Relaxed structures from a DFT study of Ga on Ge's site at the coherent twin boundary on (111) in Ge (Fd-3m)

They can include metastable forms, forms that only their symmetry keeps from distorting, and reference structures, such as a clean host or a free molecule. Many lattices were held, and may come from another functional. Learned potentials proposed many of the starting structures, and made any amorphous part.

A periodic cell with the fault and a point defect at one site (1 Ga and 239 Ge atoms, charge -1), relaxed in r2SCAN:
240
Lattice="12.0491 -6.9566 0 0 13.9131 0 0 0 32.8123" pbc="T T T"
Ge 6.023 -3.477 -0.003
Ge 0.001 0.001 0.004
Ge 4.016 0 0.004
Ge 8.031 0.001 -0.003
Ge 2.009 3.478 0.004
Ge 10.043 3.48 -0.003
Ge 0.001 6.955 -0.003
Ge 4.017 6.954 -0.003
Ge 8.035 6.958 -0.003
Ge 10.041 -3.478 2.445
Ge 6.025 3.478 2.445
Ge 2.008 10.434 2.445
Ge 6.022 -3.476 2.456
Ge 0.009 0.005 2.463
Ge 4.008 0.005 2.463
Ge 8.03 0.001 2.456
Ge 2.008 3.468 2.463
Ge 10.043 3.48 2.456
Ge 0.001 6.954 2.456
Ge 4.016 6.953 2.457
Ge 8.036 6.957 2.456
Ge 8.033 -4.634 3.27
Ge 12.037 -4.63 3.286
Ge 6.02 -1.156 3.275
Ge 10.039 -1.161 3.27
Ge 4.03 2.326 3.286
Ge 8.034 2.322 3.27
Ge 2.009 5.791 3.275
Ge 6.028 5.796 3.27
Ge 10.047 5.801 3.275
Ge 0.003 9.274 3.27
Ge 4.015 9.274 3.27
Ge 2.009 12.739 3.286
Ge 6.013 -1.154 5.734
Ge 10.037 -1.155 5.728
Ge 2.008 -1.132 5.735
Ge 0.024 2.304 5.734
Ge 3.991 2.304 5.735
Ge 8.038 2.319 5.728
Ge 12.046 2.313 5.728
Ge 2.008 5.784 5.734
Ge 6.027 5.802 5.728
Ge 10.051 5.803 5.734
Ge 4.018 9.27 5.728
Ge 8.026 9.275 5.728
Ge 10.046 -5.777 6.529
Ge 8.027 -2.316 6.537
Ge 12.035 -2.333 6.529
Ga 2.008 1.159 6.548
Ge 6.02 1.179 6.529
Ge 10.041 1.159 6.539
Ge 4.031 4.624 6.529
Ge 8.039 4.641 6.537
Ge 2.008 8.109 6.537
Ge 6.025 8.116 6.539
Ge 0.019 11.588 6.529
Ge 3.997 11.589 6.529
Ge 10.051 -5.79 9.013
Ge 4.006 -2.313 9.013
Ge 8.032 -2.318 9.018
Ge 2.008 1.16 8.997
Ge 6.015 1.166 9.013
Ge 10.041 1.159 9.02
Ge 0 4.626 9.013
Ge 4.018 4.626 9.013
Ge 8.034 4.639 9.018
Ge 2.008 8.115 9.018
Ge 6.025 8.116 9.02
Ge 0.011 11.6 9.013
Ge 8.037 -4.64 9.837
Ge 6.019 -1.157 9.831
Ge 10.045 -1.163 9.837
Ge 8.027 2.317 9.837
Ge 2.008 5.791 9.831
Ge 6.02 5.794 9.837
Ge 10.045 5.8 9.831
Ge 0 9.28 9.837
Ge 4.015 9.28 9.837
Ge 2.008 -1.14 9.852
Ge 0.017 2.309 9.852
Ge 3.999 2.309 9.852
Ge 8.034 -4.636 12.294
Ge 12.043 -4.634 12.301
Ge 6.023 -1.157 12.289
Ge 10.041 -1.16 12.294
Ge 4.024 2.323 12.301
Ge 8.033 2.321 12.294
Ge 2.009 5.794 12.289
Ge 6.026 5.797 12.294
Ge 10.045 5.799 12.289
Ge 0.002 9.275 12.294
Ge 4.016 9.275 12.294
Ge 2.009 12.747 12.301
Ge 6.024 -3.477 13.111
Ge 10.038 -3.477 13.121
Ge 0.002 0.001 13.115
Ge 4.015 0.001 13.114
Ge 8.031 0 13.111
Ge 2.008 3.477 13.115
Ge 6.027 3.48 13.121
Ge 10.042 3.48 13.11
Ge 0.001 6.955 13.111
Ge 4.016 6.955 13.11
Ge 8.034 6.957 13.111
Ge 2.008 10.432 13.121
Ge 6.025 -3.477 15.57
Ge 10.038 -3.476 15.578
Ge 0 0 15.572
Ge 4.018 0 15.572
Ge 8.033 0.001 15.57
Ge 2.009 3.48 15.572
Ge 6.029 3.481 15.578
Ge 10.042 3.479 15.57
Ge 0.001 6.956 15.57
Ge 4.017 6.956 15.57
Ge 8.034 6.957 15.57
Ge 2.009 10.431 15.578
Ge 10.041 -5.797 16.393
Ge 4.016 -2.319 16.394
Ge 8.03 -2.317 16.395
Ge 2.008 1.159 16.391
Ge 6.025 1.16 16.393
Ge 10.041 1.159 16.39
Ge 0 4.638 16.394
Ge 4.017 4.638 16.393
Ge 8.035 4.639 16.395
Ge 2.008 8.113 16.395
Ge 6.025 8.116 16.39
Ge 0 11.594 16.393
Ge 10.041 1.159 18.85
Ge 6.025 8.116 18.85
Ge 10.041 -5.797 18.852
Ge 4.017 -2.319 18.852
Ge 8.031 -2.318 18.853
Ge 2.009 1.16 18.85
Ge 6.026 1.159 18.852
Ge 0 4.638 18.852
Ge 4.017 4.638 18.852
Ge 8.035 4.639 18.853
Ge 2.009 8.114 18.853
Ge 0 11.594 18.852
Ge 8.032 -4.638 19.671
Ge 2.008 -1.16 19.67
Ge 6.023 -1.159 19.673
Ge 10.04 -1.159 19.671
Ge 0 2.319 19.67
Ge 4.016 2.319 19.67
Ge 8.033 2.319 19.671
Ge 2.008 5.796 19.673
Ge 6.025 5.797 19.671
Ge 10.042 5.797 19.673
Ge 0 9.275 19.671
Ge 4.016 9.274 19.671
Ge 8.034 -4.637 22.127
Ge 2.009 -1.159 22.126
Ge 6.025 -1.159 22.129
Ge 10.042 -1.159 22.127
Ge 0.001 2.319 22.126
Ge 4.018 2.319 22.126
Ge 8.034 2.319 22.127
Ge 2.009 5.797 22.129
Ge 6.026 5.798 22.127
Ge 10.043 5.798 22.129
Ge 0.001 9.275 22.127
Ge 4.018 9.275 22.127
Ge 6.025 -3.479 22.952
Ge 10.041 -3.478 22.951
Ge 0.001 0 22.951
Ge 4.016 0 22.951
Ge 8.033 0 22.952
Ge 2.008 3.477 22.951
Ge 6.025 3.478 22.951
Ge 10.041 3.478 22.952
Ge 0 6.956 22.952
Ge 4.017 6.956 22.952
Ge 8.033 6.957 22.952
Ge 2.008 10.435 22.951
Ge 6.025 -3.479 25.431
Ge 10.041 -3.479 25.431
Ge 0.001 0 25.43
Ge 4.016 0 25.43
Ge 8.033 0 25.431
Ge 2.008 3.477 25.43
Ge 6.025 3.478 25.431
Ge 10.041 3.478 25.431
Ge 0 6.956 25.431
Ge 4.017 6.956 25.431
Ge 8.033 6.956 25.431
Ge 2.008 10.435 25.431
Ge 8.034 -4.637 26.255
Ge 2.009 -1.159 26.255
Ge 6.025 -1.159 26.253
Ge 10.042 -1.159 26.255
Ge 0.001 2.319 26.255
Ge 4.017 2.319 26.255
Ge 8.034 2.319 26.255
Ge 2.009 5.796 26.253
Ge 6.025 5.797 26.255
Ge 10.043 5.798 26.253
Ge 0.001 9.276 26.255
Ge 4.017 9.276 26.255
Ge 8.032 -4.638 28.711
Ge 2.008 -1.159 28.711
Ge 6.023 -1.159 28.708
Ge 10.041 -1.16 28.711
Ge 0 2.318 28.711
Ge 4.016 2.318 28.711
Ge 8.032 2.318 28.711
Ge 2.008 5.795 28.708
Ge 6.024 5.796 28.711
Ge 10.042 5.798 28.708
Ge 0 9.275 28.711
Ge 4.016 9.275 28.711
Ge 10.042 -5.797 29.531
Ge 4.017 -2.318 29.531
Ge 8.031 -2.318 29.527
Ge 2.009 1.159 29.534
Ge 6.024 1.159 29.531
Ge 10.041 1.159 29.532
Ge 0.001 4.637 29.531
Ge 4.016 4.637 29.531
Ge 8.036 4.639 29.527
Ge 2.008 8.113 29.527
Ge 6.025 8.116 29.531
Ge 0 11.595 29.531
Ge 10.043 -5.797 31.989
Ge 4.015 -2.318 31.989
Ge 8.029 -2.317 31.985
Ge 2.008 1.159 31.993
Ge 6.022 1.159 31.989
Ge 10.041 1.159 31.991
Ge 0.001 4.636 31.989
Ge 4.015 4.635 31.989
Ge 8.036 4.639 31.985
Ge 2.008 8.112 31.985
Ge 6.024 8.116 31.991
Ge 0.001 11.596 31.989
Ge 10.037 -3.475 32.802
Ge 6.03 3.481 32.802
Ge 2.009 10.429 32.802

A periodic cell with the fault and a point defect at one site (1 Ga and 239 Ge atoms, charge -1), relaxed in r2SCAN:
240
Lattice="12.0491 -6.9566 0 0 13.9131 0 0 0 32.8123" pbc="T T T"
Ge 6.024 -3.477 -0.003
Ge 10.042 -3.476 -0.003
Ge 0.002 0.002 -0.001
Ge 8.032 0.002 0
Ge 0 6.956 -0.003
Ge 4.017 6.956 0
Ge 2.01 10.436 -0.003
Ge 4.019 0.021 2.446
Ge 2.028 3.47 2.446
Ge 6.01 3.47 2.446
Ge 6.026 -3.471 2.457
Ge 10.049 -3.48 2.457
Ge 0.006 0.003 2.46
Ge 8.031 0.003 2.46
Ge 10.037 3.477 2.457
Ge 0.007 6.954 2.457
Ge 4.019 6.954 2.46
Ge 8.03 6.954 2.457
Ge 2.011 10.442 2.457
Ge 8.036 -4.636 3.267
Ge 2.019 -1.151 3.277
Ge 6.019 -1.152 3.277
Ge 10.044 -1.158 3.271
Ge 0.012 2.325 3.277
Ge 4.019 2.321 3.298
Ge 8.026 2.324 3.277
Ge 2.012 5.789 3.277
Ge 6.026 5.788 3.277
Ge 10.044 5.799 3.271
Ge 0.003 9.277 3.268
Ge 4.019 9.277 3.271
Ge 8.035 -4.637 5.725
Ge 10.051 -1.163 5.73
Ge 1.997 -1.144 5.738
Ge 6.042 -1.145 5.738
Ge 0.008 2.3 5.737
Ga 4.021 2.321 5.725
Ge 8.032 2.3 5.737
Ge 2.03 5.804 5.738
Ge 6.009 5.804 5.737
Ge 10.037 5.794 5.73
Ge 0.003 9.276 5.725
Ge 4.019 9.284 5.73
Ge 10.038 -5.796 6.537
Ge 4.02 -2.304 6.535
Ge 8.04 -2.323 6.537
Ge 2.035 1.174 6.533
Ge 6.007 1.174 6.534
Ge 10.052 1.161 6.537
Ge 0.015 4.632 6.535
Ge 4.021 4.614 6.533
Ge 8.025 4.632 6.535
Ge 2.009 8.123 6.537
Ge 6.032 8.123 6.537
Ge 0 11.59 6.537
Ge 10.045 -5.796 9.018
Ge 4.02 -2.314 9.017
Ge 8.036 -2.318 9.018
Ge 2.003 1.155 9.006
Ge 6.037 1.155 9.006
Ge 10.045 1.161 9.018
Ge 0.007 4.637 9.017
Ge 4.02 4.649 9.006
Ge 8.033 4.637 9.017
Ge 2.012 8.117 9.018
Ge 6.029 8.116 9.019
Ge 0.004 11.595 9.018
Ge 8.036 -4.637 9.84
Ge 2.01 -1.155 9.843
Ge 6.028 -1.156 9.843
Ge 10.046 -1.16 9.838
Ge 0.005 2.317 9.843
Ge 4.019 2.319 9.822
Ge 8.033 2.317 9.843
Ge 2.015 5.796 9.843
Ge 6.024 5.796 9.843
Ge 10.042 5.796 9.838
Ge 0.003 9.276 9.84
Ge 4.019 9.278 9.838
Ge 8.035 -4.638 12.296
Ge 2.011 -1.161 12.297
Ge 6.026 -1.162 12.297
Ge 10.043 -1.159 12.295
Ge 0.001 2.321 12.297
Ge 4.019 2.319 12.28
Ge 8.037 2.321 12.297
Ge 2.008 5.798 12.297
Ge 6.029 5.798 12.297
Ge 10.044 5.798 12.295
Ge 0.003 9.276 12.297
Ge 4.019 9.275 12.295
Ge 6.026 -3.48 13.116
Ge 10.042 -3.478 13.116
Ge 0.002 0 13.113
Ge 4.018 0.003 13.111
Ge 8.034 0 13.114
Ge 2.013 3.477 13.111
Ge 6.023 3.476 13.112
Ge 10.043 3.479 13.116
Ge 0 6.957 13.116
Ge 4.018 6.956 13.114
Ge 8.035 6.956 13.116
Ge 2.01 10.434 13.116
Ge 10.04 -3.478 15.574
Ge 0 0 15.572
Ge 4.017 0 15.57
Ge 8.033 0 15.572
Ge 2.009 3.478 15.57
Ge 6.024 3.478 15.57
Ge 10.042 3.479 15.574
Ge -0.001 6.957 15.574
Ge 4.016 6.956 15.573
Ge 8.034 6.956 15.574
Ge 2.009 10.433 15.574
Ge 6.025 10.433 15.574
Ge 10.041 -5.798 16.394
Ge 4.016 -2.319 16.392
Ge 8.031 -2.319 16.394
Ge 2.008 1.159 16.392
Ge 6.024 1.159 16.392
Ge 10.04 1.159 16.394
Ge 0 4.637 16.392
Ge 4.016 4.636 16.392
Ge 8.032 4.636 16.392
Ge 2.008 8.114 16.394
Ge 6.024 8.114 16.394
Ge 0 11.594 16.394
Ge 8.031 -2.319 18.852
Ge 12.047 -2.32 18.851
Ge 2.006 1.159 18.851
Ge 6.023 1.159 18.851
Ge 10.039 1.159 18.852
Ge 4.014 4.637 18.851
Ge 8.031 4.637 18.851
Ge 12.048 4.637 18.852
Ge 2.006 8.115 18.852
Ge 6.023 8.115 18.852
Ge 10.039 8.115 18.852
Ge 4.014 11.594 18.851
Ge 12.047 -4.639 19.671
Ge 6.021 -1.16 19.671
Ge 10.039 -1.161 19.671
Ge 4.014 2.318 19.671
Ge 8.03 2.318 19.671
Ge 12.046 2.318 19.671
Ge 2.005 5.795 19.671
Ge 6.022 5.795 19.671
Ge 10.038 5.796 19.671
Ge 4.014 9.274 19.671
Ge 8.03 9.274 19.671
Ge 2.006 12.753 19.671
Ge 12.047 -4.638 22.127
Ge 2.006 -1.16 22.127
Ge 6.022 -1.16 22.127
Ge 10.039 -1.16 22.127
Ge 4.014 2.318 22.127
Ge 8.03 2.319 22.127
Ge 12.047 2.318 22.127
Ge 2.006 5.796 22.127
Ge 6.022 5.796 22.127
Ge 10.038 5.797 22.127
Ge 4.014 9.275 22.127
Ge 8.03 9.275 22.127
Ge 8.029 -0.001 22.95
Ge 4.013 6.955 22.95
Ge 12.046 6.956 22.949
Ge 10.038 -3.479 22.951
Ge 4.013 -0.001 22.952
Ge 12.046 -0.001 22.951
Ge 2.005 3.477 22.952
Ge 6.021 3.477 22.952
Ge 10.038 3.477 22.951
Ge 8.029 6.956 22.951
Ge 2.005 10.434 22.951
Ge 6.021 10.434 22.951
Ge 10.037 -3.479 25.43
Ge 4.013 0 25.431
Ge 8.029 0 25.428
Ge 12.046 -0.001 25.43
Ge 2.005 3.478 25.431
Ge 6.021 3.478 25.431
Ge 10.038 3.478 25.43
Ge 4.013 6.955 25.428
Ge 8.029 6.956 25.43
Ge 12.047 6.956 25.428
Ge 2.005 10.434 25.43
Ge 6.021 10.434 25.43
Ge 12.046 -4.638 26.254
Ge 6.023 -1.16 26.254
Ge 10.037 -1.159 26.252
Ge 4.014 2.319 26.256
Ge 8.031 2.318 26.254
Ge 12.047 2.319 26.255
Ge 2.006 5.797 26.254
Ge 6.022 5.797 26.254
Ge 10.04 5.798 26.252
Ge 4.014 9.274 26.252
Ge 8.03 9.275 26.255
Ge 2.005 12.754 26.254
Ge 12.046 -4.638 28.71
Ge 6.022 -1.16 28.71
Ge 10.036 -1.158 28.708
Ge 4.014 2.319 28.713
Ge 8.03 2.319 28.71
Ge 12.047 2.319 28.712
Ge 2.006 5.797 28.71
Ge 6.022 5.797 28.71
Ge 10.041 5.798 28.707
Ge 4.014 9.273 28.708
Ge 8.03 9.275 28.711
Ge 2.006 12.753 28.71
Ge 10.039 -5.797 29.531
Ge 8.031 -2.318 29.531
Ge 12.044 -2.317 29.525
Ge 2.006 1.159 29.532
Ge 6.024 1.159 29.532
Ge 10.039 1.16 29.531
Ge 4.015 4.639 29.532
Ge 8.034 4.64 29.525
Ge 12.048 4.638 29.531
Ge 2.006 8.116 29.531
Ge 6.023 8.116 29.531
Ge 4.015 11.591 29.525
Ge 10.042 -5.796 31.991
Ge 8.032 -2.318 31.991
Ge 12.046 -2.317 31.981
Ge 2.01 1.161 31.99
Ge 6.023 1.161 31.99
Ge 10.04 1.16 31.991
Ge 4.016 4.636 31.99
Ge 8.035 4.64 31.981
Ge 2.008 8.116 31.991
Ge 6.024 8.116 31.991
Ge 0 11.596 31.991
Ge 4.016 11.592 31.981
Ge 4.017 -0.007 32.805
Ge 2.002 3.483 32.805
Ge 6.032 3.483 32.805
Ge 10.041 3.481 32.809
Ge 8.034 6.956 32.809

A periodic cell with the fault and a point defect at one site (1 Ga and 239 Ge atoms, charge -1), relaxed in r2SCAN:
240
Lattice="12.0491 -6.9566 0 0 13.9131 0 0 0 32.8123" pbc="T T T"
Ge 0.006 0.003 -0.002
Ge 4.017 -0.016 0.009
Ge 8.028 0.003 -0.002
Ge 1.996 3.485 0.008
Ge 6.039 3.485 0.008
Ge 4.017 6.95 -0.002
Ge 10.036 -3.478 2.455
Ge 0.01 0.005 2.46
Ge 4.017 0.027 2.459
Ge 8.023 0.005 2.459
Ge 12.047 0.004 2.455
Ge 2.033 3.464 2.46
Ge 6.002 3.465 2.459
Ge 10.047 3.478 2.455
Ge 4.017 6.944 2.459
Ge 8.036 6.961 2.455
Ge 2.006 10.43 2.455
Ge 6.027 10.43 2.455
Ge 8.034 -4.637 3.261
Ge 2.028 -1.164 3.252
Ge 6.007 -1.164 3.252
Ge 10.036 -1.156 3.261
Ge 0.007 2.337 3.252
Ga 4.019 2.319 3.261
Ge 8.029 2.337 3.252
Ge 1.996 5.783 3.252
Ge 6.039 5.783 3.252
Ge 10.048 5.8 3.26
Ge 0.001 9.275 3.261
Ge 4.017 9.268 3.26
Ge 8.032 -4.638 5.718
Ge 10.042 -1.161 5.719
Ge 2.009 -1.15 5.713
Ge 6.023 -1.15 5.713
Ge 0.009 2.314 5.713
Ge 4.016 2.318 5.689
Ge 8.023 2.314 5.713
Ge 2.017 5.79 5.713
Ge 6.015 5.79 5.713
Ge 10.039 5.796 5.719
Ge 0 9.275 5.719
Ge 4.016 9.276 5.719
Ge 10.046 -5.795 6.535
Ge 4.017 -2.314 6.534
Ge 8.029 -2.316 6.535
Ge 2.026 1.169 6.548
Ge 6.008 1.169 6.548
Ge 10.037 1.162 6.535
Ge 0.005 4.635 6.534
Ge 4.017 4.617 6.548
Ge 8.029 4.635 6.535
Ge 2.009 8.11 6.535
Ge 6.025 8.11 6.535
Ge 0.005 11.597 6.535
Ge 10.042 -5.797 9.016
Ge 4.017 -2.317 9.015
Ge 8.033 -2.318 9.016
Ge 2.003 1.156 9.022
Ge 6.031 1.156 9.021
Ge 10.041 1.16 9.016
Ge 0.002 4.637 9.015
Ge 4.017 4.644 9.022
Ge 8.032 4.637 9.015
Ge 2.009 8.116 9.016
Ge 6.025 8.116 9.016
Ge 0.001 11.595 9.016
Ge 8.032 -4.638 9.839
Ge 12.048 -4.638 9.844
Ge 6.025 -1.161 9.844
Ge 10.042 -1.16 9.838
Ge 4.016 2.318 9.836
Ge 8.033 2.319 9.844
Ge 2.007 5.798 9.844
Ge 6.025 5.798 9.844
Ge 10.039 5.796 9.839
Ge 0 9.275 9.839
Ge 4.016 9.276 9.838
Ge 2.008 12.752 9.844
Ge 8.034 -4.637 12.295
Ge 2.009 -1.161 12.298
Ge 6.025 -1.161 12.298
Ge 10.042 -1.159 12.295
Ge -0.001 2.321 12.298
Ge 4.017 2.319 12.291
Ge 8.035 2.321 12.298
Ge 2.007 5.799 12.298
Ge 6.027 5.798 12.298
Ge 10.042 5.798 12.295
Ge 0.001 9.276 12.295
Ge 4.017 9.276 12.295
Ge 6.025 -3.479 13.117
Ge 10.04 -3.477 13.117
Ge 0 0 13.115
Ge 4.017 0.001 13.115
Ge 8.033 0 13.115
Ge 2.009 3.478 13.115
Ge 6.024 3.478 13.115
Ge 10.042 3.479 13.117
Ge -0.001 6.958 13.117
Ge 4.017 6.957 13.115
Ge 8.034 6.958 13.117
Ge 2.008 10.434 13.117
Ge 6.025 -3.478 15.575
Ge 10.041 -3.477 15.575
Ge 0 0.001 15.574
Ge 4.017 0.001 15.573
Ge 8.033 0.001 15.574
Ge 2.009 3.479 15.573
Ge 6.025 3.479 15.573
Ge 10.042 3.48 15.575
Ge 0 6.958 15.575
Ge 4.017 6.958 15.574
Ge 8.034 6.958 15.575
Ge 2.009 10.435 15.575
Ge 10.041 -5.796 16.395
Ge 4.016 -2.318 16.394
Ge 8.032 -2.318 16.395
Ge 2.008 1.16 16.394
Ge 6.024 1.16 16.394
Ge 10.04 1.16 16.395
Ge 0 4.638 16.394
Ge 4.016 4.638 16.394
Ge 8.032 4.638 16.394
Ge 2.008 8.116 16.395
Ge 6.024 8.116 16.395
Ge 0 11.595 16.395
Ge 10.041 -5.796 18.854
Ge 4.016 -2.318 18.852
Ge 8.033 -2.318 18.854
Ge 2.008 1.16 18.852
Ge 6.025 1.16 18.853
Ge 10.041 1.16 18.854
Ge 0 4.638 18.852
Ge 4.016 4.638 18.853
Ge 8.033 4.638 18.852
Ge 2.008 8.116 18.854
Ge 6.025 8.116 18.854
Ge 0 11.595 18.854
Ge 8.032 -4.638 19.673
Ge 2.008 -1.159 19.673
Ge 6.023 -1.159 19.673
Ge 10.041 -1.159 19.673
Ge 0 2.319 19.673
Ge 4.016 2.319 19.672
Ge 8.032 2.319 19.673
Ge 2.007 5.797 19.673
Ge 6.024 5.797 19.673
Ge 10.04 5.797 19.673
Ge -0.001 9.276 19.673
Ge 4.016 9.276 19.673
Ge 8.033 -4.637 22.129
Ge 2.009 -1.159 22.128
Ge 6.024 -1.159 22.128
Ge 10.042 -1.159 22.129
Ge 0.001 2.32 22.128
Ge 4.017 2.319 22.128
Ge 8.033 2.32 22.128
Ge 2.008 5.797 22.128
Ge 6.025 5.797 22.128
Ge 10.041 5.798 22.129
Ge 0.001 9.276 22.129
Ge 4.017 9.276 22.129
Ge 6.024 -3.478 22.953
Ge 10.041 -3.478 22.953
Ge 0 0 22.951
Ge 4.016 0.001 22.953
Ge 8.032 0 22.951
Ge 2.008 3.478 22.953
Ge 6.024 3.478 22.953
Ge 10.041 3.478 22.953
Ge 0 6.957 22.953
Ge 4.016 6.956 22.951
Ge 8.032 6.957 22.953
Ge 2.008 10.435 22.953
Ge 6.024 -3.478 25.433
Ge 10.041 -3.479 25.433
Ge 0.001 0.001 25.429
Ge 4.016 0 25.433
Ge 8.031 0.001 25.429
Ge 2.008 3.478 25.433
Ge 6.024 3.478 25.433
Ge 10.041 3.478 25.433
Ge 0 6.956 25.433
Ge 4.016 6.955 25.429
Ge 8.032 6.956 25.433
Ge 2.008 10.435 25.433
Ge 8.033 -4.637 26.257
Ge 2.009 -1.158 26.256
Ge 6.025 -1.158 26.256
Ge 10.039 -1.158 26.253
Ge 0.001 2.319 26.256
Ge 4.017 2.319 26.259
Ge 8.033 2.319 26.256
Ge 2.009 5.797 26.256
Ge 6.025 5.797 26.256
Ge 10.044 5.799 26.253
Ge 0.001 9.276 26.257
Ge 4.017 9.273 26.253
Ge 8.032 -4.638 28.714
Ge 2.009 -1.159 28.713
Ge 6.023 -1.159 28.712
Ge 10.037 -1.158 28.708
Ge 0.002 2.318 28.713
Ge 4.016 2.318 28.715
Ge 8.03 2.318 28.712
Ge 2.009 5.795 28.713
Ge 6.023 5.795 28.713
Ge 10.044 5.799 28.708
Ge -0.001 9.275 28.714
Ge 4.016 9.27 28.708
Ge 10.043 -5.796 29.532
Ge 8.031 -2.318 29.532
Ge 12.044 -2.316 29.524
Ge 2.009 1.16 29.539
Ge 6.024 1.16 29.539
Ge 10.039 1.16 29.532
Ge 4.017 4.636 29.539
Ge 8.038 4.64 29.524
Ge 2.008 8.114 29.532
Ge 6.025 8.114 29.532
Ge 0.002 11.595 29.532
Ge 4.017 11.588 29.524
Ge 10.043 -5.797 31.991
Ge 8.031 -2.318 31.992
Ge 2.017 1.163 31.998
Ge 6.016 1.163 31.998
Ge 10.039 1.16 31.992
Ge -0.001 4.638 31.979
Ge 4.016 4.627 31.998
Ge 8.033 4.638 31.979
Ge 2.009 8.113 31.992
Ge 6.024 8.113 31.992
Ge 0.002 11.595 31.992
Ge 4.016 11.592 31.979
Ge 10.042 -3.475 32.807
Ge 12.047 -0.002 32.807
Ge 10.041 3.481 32.807
Ge 8.036 6.955 32.807
Ge 2.012 10.433 32.806
Ge 6.023 10.433 32.807
